Relaxed structures: F-43m SiGe(110) on P63/mmc BN(0001)

4 cells of SiGe(110) on 15 of BN(0001), with [1-10] along [11-20]; the film is strained by −2.0% and −4.0% in the plane and +2.0% along its normal. The learned potential PET-MAD placed the film on the substrate, for up to three pairs of terminations. DFT then relaxed up to 6 Å on each side of the interface, with the rest of the substrate held and the rest of the film rigid, and the same atoms of each slab alone.

The interface (B90Ge48H8N90Si48), relaxed in r2SCAN+rVV10:
284
Lattice="-7.5069 0 0 3.7534 -10.8352 0 0 0 57.6" pbc="T T F"
N -2.486 -10.113 7.098
N 0.016 -10.113 7.098
N 2.519 -10.113 7.098
B -3.737 -9.39 7.099
B -1.235 -9.39 7.099
B 1.268 -9.39 7.099
N -3.737 -7.946 7.098
N -1.235 -7.946 7.098
N 1.268 -7.946 7.098
B -4.988 -7.223 7.099
B -2.486 -7.223 7.099
B 0.017 -7.223 7.099
N -4.988 -5.779 7.098
N -2.486 -5.779 7.098
N 0.016 -5.779 7.098
B -3.737 -5.056 7.099
B -1.235 -5.056 7.099
B 1.268 -5.056 7.099
N -6.239 -3.611 7.098
N -3.737 -3.611 7.098
N -1.235 -3.611 7.098
B -4.988 -2.889 7.099
B -2.486 -2.889 7.099
B 0.017 -2.889 7.099
N -4.988 -1.444 7.098
N -2.486 -1.444 7.098
N 0.016 -1.444 7.098
B -6.239 -0.722 7.099
B -3.737 -0.722 7.099
B -1.234 -0.722 7.099
B -2.512 -10.122 10.421
B -0.01 -10.122 10.421
B 2.493 -10.122 10.421
N -3.763 -9.4 10.421
N -1.261 -9.4 10.421
N 1.241 -9.4 10.421
B -3.763 -7.955 10.421
B -1.261 -7.955 10.421
B 1.242 -7.955 10.421
N -2.512 -7.233 10.421
N -0.01 -7.233 10.421
N 2.493 -7.233 10.421
B -5.014 -5.788 10.421
B -2.512 -5.788 10.421
B -0.01 -5.788 10.421
N -3.763 -5.066 10.421
N -1.261 -5.066 10.421
N 1.241 -5.066 10.421
B -3.763 -3.621 10.421
B -1.261 -3.621 10.421
B 1.242 -3.621 10.421
N -5.014 -2.898 10.421
N -2.512 -2.898 10.421
N -0.01 -2.898 10.421
B -5.014 -1.454 10.421
B -2.512 -1.454 10.421
B -0.01 -1.454 10.421
N -6.266 -0.732 10.421
N -3.763 -0.732 10.421
N -1.261 -0.732 10.421
N -2.502 -10.113 13.79
N 0 -10.113 13.79
N 2.502 -10.113 13.79
B -3.753 -9.39 13.79
B -1.251 -9.39 13.79
B 1.251 -9.39 13.79
N -3.753 -7.946 13.79
N -1.251 -7.946 13.79
N 1.251 -7.946 13.79
B -2.502 -7.223 13.79
B 0 -7.223 13.79
B 2.502 -7.223 13.79
N -5.005 -5.779 13.79
N -2.502 -5.779 13.79
N 0 -5.779 13.79
B -3.753 -5.056 13.79
B -1.251 -5.056 13.79
B 1.251 -5.056 13.79
N -3.753 -3.612 13.79
N -1.251 -3.612 13.79
N 1.251 -3.612 13.79
B -5.005 -2.889 13.79
B -2.502 -2.889 13.79
B 0 -2.889 13.79
N -5.005 -1.445 13.79
N -2.502 -1.445 13.79
N 0 -1.445 13.79
B -6.256 -0.722 13.79
B -3.753 -0.722 13.79
B -1.251 -0.722 13.79
B -2.502 -10.113 17.026
B 0 -10.113 17.026
B 2.502 -10.113 17.026
N -3.753 -9.39 17.026
N -1.251 -9.39 17.026
N 1.251 -9.39 17.026
B -3.753 -7.946 17.026
B -1.251 -7.946 17.026
B 1.251 -7.946 17.026
N -2.502 -7.223 17.026
N 0 -7.223 17.026
N 2.502 -7.223 17.026
B -5.005 -5.779 17.026
B -2.502 -5.779 17.026
B 0 -5.779 17.026
N -3.753 -5.056 17.026
N -1.251 -5.056 17.026
N 1.251 -5.056 17.026
B -3.753 -3.612 17.026
B -1.251 -3.612 17.026
B 1.251 -3.612 17.026
N -5.005 -2.889 17.026
N -2.502 -2.889 17.026
N 0 -2.889 17.026
B -5.005 -1.445 17.026
B -2.502 -1.445 17.026
B 0 -1.445 17.026
N -6.256 -0.722 17.026
N -3.753 -0.722 17.026
N -1.251 -0.722 17.026
N -2.493 -10.109 20.357
N 0.011 -10.109 20.356
N 2.512 -10.111 20.357
B -3.744 -9.386 20.358
B -1.241 -9.387 20.357
B 1.262 -9.386 20.358
N -3.743 -7.942 20.36
N -1.241 -7.942 20.359
N 1.262 -7.942 20.359
B -4.994 -7.219 20.359
B -2.492 -7.22 20.359
B 0.011 -7.22 20.359
N -4.994 -5.774 20.359
N -2.491 -5.775 20.359
N 0.01 -5.776 20.359
B -3.742 -5.053 20.359
B -1.24 -5.052 20.359
B 1.261 -5.053 20.359
N -6.245 -3.608 20.357
N -3.743 -3.608 20.357
N -1.24 -3.608 20.358
B -4.994 -2.886 20.356
B -2.492 -2.886 20.356
B 0.011 -2.885 20.357
N -4.993 -1.441 20.354
N -2.492 -1.442 20.354
N 0.012 -1.441 20.355
B -6.244 -0.718 20.356
B -3.742 -0.718 20.355
B -1.24 -0.72 20.356
N -3.746 -0.723 23.635
B -2.495 -10.114 23.669
B 0.006 -10.115 23.667
B 2.509 -10.114 23.681
N -3.746 -9.39 23.683
N -1.244 -9.391 23.681
N 1.257 -9.392 23.69
B -3.745 -7.945 23.693
B -1.242 -7.945 23.689
B 1.259 -7.946 23.691
N -4.996 -7.223 23.691
N -2.494 -7.223 23.695
N 0.009 -7.224 23.684
B -4.996 -5.78 23.676
B -2.494 -5.779 23.681
B 0.009 -5.78 23.687
N -3.745 -5.055 23.658
N -1.243 -5.057 23.683
N 1.26 -5.057 23.677
B -6.247 -3.612 23.681
B -3.745 -3.611 23.67
B -1.242 -3.612 23.684
N -4.996 -2.889 23.679
N -2.493 -2.889 23.681
N 0.008 -2.889 23.687
B -4.997 -1.444 23.655
B -2.494 -1.444 23.666
B 0.008 -1.444 23.675
N -6.247 -0.722 23.65
N -1.244 -0.722 23.671
Ge -3.367 -10.703 27.011
Ge 0.396 -10.702 27.021
Ge -3.915 -5.312 27.005
Ge -0.162 -5.308 27.002
Si -1.457 -9.493 27.817
Si 2.299 -9.488 27.825
Si -5.824 -4.094 27.809
Si -2.07 -4.094 27.81
Si -3.482 -6.239 29.277
Si 0.268 -6.24 29.273
Ge -5.645 -2.286 29.346
Ge -1.892 -2.286 29.347
Si -3.772 -0.837 29.272
Si -0.019 -0.836 29.268
Ge -1.612 -7.69 29.355
Ge 2.142 -7.685 29.36
Ge -3.648 -10.416 31.32
Ge 0.105 -10.415 31.322
Ge -3.609 -4.99 31.328
Ge 0.143 -4.994 31.326
Si -1.758 -8.997 31.365
Si 1.996 -8.997 31.366
Si -5.501 -3.577 31.366
Si -1.745 -3.576 31.366
Ge -1.751 -7.682 33.342
Ge 2.002 -7.682 33.342
Si -3.629 -6.278 33.342
Si 0.125 -6.278 33.342
Ge -5.505 -2.264 33.342
Ge -1.751 -2.264 33.342
Si -3.629 -0.861 33.342
Si 0.125 -0.861 33.342
Ge -3.628 -10.391 35.336
Ge 0.125 -10.391 35.336
Si -1.752 -8.987 35.336
Si 2.001 -8.987 35.336
Ge -3.628 -4.973 35.336
Ge 0.125 -4.973 35.336
Si -5.505 -3.57 35.336
Si -1.752 -3.57 35.336
Ge -1.751 -7.682 37.33
Ge 2.002 -7.682 37.33
Si -3.629 -6.278 37.33
Si 0.125 -6.278 37.33
Ge -5.505 -2.264 37.33
Ge -1.751 -2.264 37.33
Si -3.629 -0.861 37.33
Si 0.125 -0.861 37.33
Ge -3.628 -10.391 39.324
Ge 0.125 -10.391 39.324
Si -1.752 -8.987 39.324
Si 2.001 -8.987 39.324
Ge -3.628 -4.973 39.324
Ge 0.125 -4.973 39.324
Si -5.505 -3.57 39.324
Si -1.752 -3.57 39.324
Ge -1.751 -7.682 41.317
Ge 2.002 -7.682 41.317
Si -3.629 -6.278 41.318
Si 0.125 -6.278 41.318
Ge -5.505 -2.264 41.317
Ge -1.751 -2.264 41.317
Si -3.629 -0.861 41.318
Si 0.125 -0.861 41.318
Ge -3.628 -10.391 43.311
Ge 0.125 -10.391 43.311
Si -1.752 -8.987 43.312
Si 2.001 -8.987 43.312
Ge -3.628 -4.973 43.311
Ge 0.125 -4.973 43.311
Si -5.505 -3.57 43.312
Si -1.752 -3.57 43.312
Ge -1.749 -7.683 45.298
Ge 2.005 -7.683 45.298
Si -3.627 -6.28 45.3
Si 0.126 -6.28 45.3
Ge -5.502 -2.265 45.298
Ge -1.749 -2.265 45.298
Si -3.627 -0.862 45.3
Si 0.126 -0.862 45.3
Ge -3.624 -10.396 47.289
Ge 0.129 -10.396 47.289
Si -1.749 -8.986 47.291
Si 2.005 -8.986 47.291
Ge -3.624 -4.978 47.289
Ge 0.129 -4.978 47.289
Si -5.502 -3.569 47.291
Si -1.749 -3.569 47.291
Ge -1.749 -7.673 49.264
Ge 2.005 -7.673 49.264
Si -3.626 -6.283 49.275
Si 0.128 -6.283 49.275
Ge -5.502 -2.255 49.264
Ge -1.748 -2.255 49.264
Si -3.626 -0.866 49.275
Si 0.128 -0.866 49.275
H -3.618 -10.775 50.445
H 0.135 -10.775 50.445
H -3.618 -5.357 50.445
H 0.135 -5.357 50.445
H -1.748 -8.612 50.48
H 2.005 -8.612 50.48
H -5.502 -3.194 50.48
H -1.748 -3.194 50.48

The strained slab of F-43m SiGe(110) alone (Ge48H8Si48), relaxed in r2SCAN+rVV10:
104
Lattice="-7.5069 0 0 3.7534 -10.8352 0 0 0 38.4" pbc="T T F"
Ge -3.608 -10.711 7.466
Ge 0.146 -10.711 7.467
Ge -3.651 -5.293 7.466
Ge 0.102 -5.293 7.466
Si -1.729 -9.503 8.283
Si 2.026 -9.502 8.283
Si -5.531 -4.085 8.283
Si -1.778 -4.085 8.283
Si -3.615 -6.279 9.732
Si 0.138 -6.279 9.732
Si -3.64 -0.862 9.733
Si 0.112 -0.862 9.733
Ge -1.739 -7.715 9.829
Ge 2.014 -7.714 9.829
Ge -5.517 -2.297 9.83
Ge -1.763 -2.297 9.83
Ge -3.628 -10.441 11.784
Ge 0.124 -10.441 11.784
Si -1.751 -9.027 11.833
Si 2.002 -9.027 11.833
Ge -3.625 -5.024 11.783
Ge 0.129 -5.024 11.783
Si -5.503 -3.609 11.834
Si -1.749 -3.61 11.834
Ge -1.751 -7.711 13.806
Ge 2.003 -7.711 13.806
Si -3.628 -6.307 13.806
Si 0.125 -6.307 13.806
Ge -5.504 -2.293 13.806
Ge -1.751 -2.293 13.806
Si -3.628 -0.89 13.806
Si 0.125 -0.89 13.806
Ge -3.627 -10.42 15.8
Ge 0.126 -10.42 15.8
Si -1.751 -9.016 15.8
Si 2.002 -9.016 15.8
Ge -3.627 -5.002 15.8
Ge 0.126 -5.002 15.8
Si -5.505 -3.599 15.8
Si -1.751 -3.599 15.8
Ge -1.751 -7.711 17.794
Ge 2.003 -7.711 17.794
Si -3.628 -6.307 17.794
Si 0.125 -6.307 17.794
Ge -5.504 -2.293 17.794
Ge -1.751 -2.293 17.794
Si -3.628 -0.89 17.794
Si 0.125 -0.89 17.794
Ge -3.627 -10.42 19.788
Ge 0.126 -10.42 19.788
Si -1.751 -9.016 19.788
Si 2.002 -9.016 19.788
Ge -3.627 -5.002 19.788
Ge 0.126 -5.002 19.788
Si -5.505 -3.599 19.788
Si -1.751 -3.599 19.788
Ge -1.751 -7.711 21.782
Ge 2.003 -7.711 21.782
Si -3.628 -6.307 21.782
Si 0.125 -6.307 21.782
Ge -5.504 -2.293 21.782
Ge -1.751 -2.293 21.782
Si -3.628 -0.89 21.782
Si 0.125 -0.89 21.782
Ge -3.627 -10.42 23.775
Ge 0.126 -10.42 23.775
Si -1.751 -9.016 23.776
Si 2.002 -9.016 23.776
Ge -3.627 -5.002 23.775
Ge 0.126 -5.002 23.775
Si -5.505 -3.599 23.776
Si -1.751 -3.599 23.776
Ge -1.748 -7.712 25.762
Ge 2.006 -7.712 25.762
Si -3.627 -6.309 25.764
Si 0.127 -6.309 25.764
Ge -5.501 -2.294 25.762
Ge -1.748 -2.294 25.762
Si -3.627 -0.891 25.764
Si 0.127 -0.891 25.764
Ge -3.624 -10.425 27.753
Ge 0.13 -10.425 27.753
Si -1.748 -9.015 27.755
Si 2.005 -9.015 27.755
Ge -3.624 -5.007 27.753
Ge 0.13 -5.007 27.753
Si -5.502 -3.598 27.755
Si -1.748 -3.598 27.755
Ge -1.748 -7.702 29.728
Ge 2.006 -7.702 29.728
Si -3.625 -6.312 29.739
Si 0.128 -6.312 29.739
Ge -5.501 -2.284 29.728
Ge -1.748 -2.284 29.728
Si -3.625 -0.895 29.739
Si 0.128 -0.895 29.739
H -3.618 -10.804 30.909
H 0.136 -10.804 30.909
H -1.748 -8.641 30.944
H 2.006 -8.641 30.944
H -3.618 -5.387 30.909
H 0.136 -5.387 30.909
H -5.501 -3.223 30.944
H -1.748 -3.223 30.944
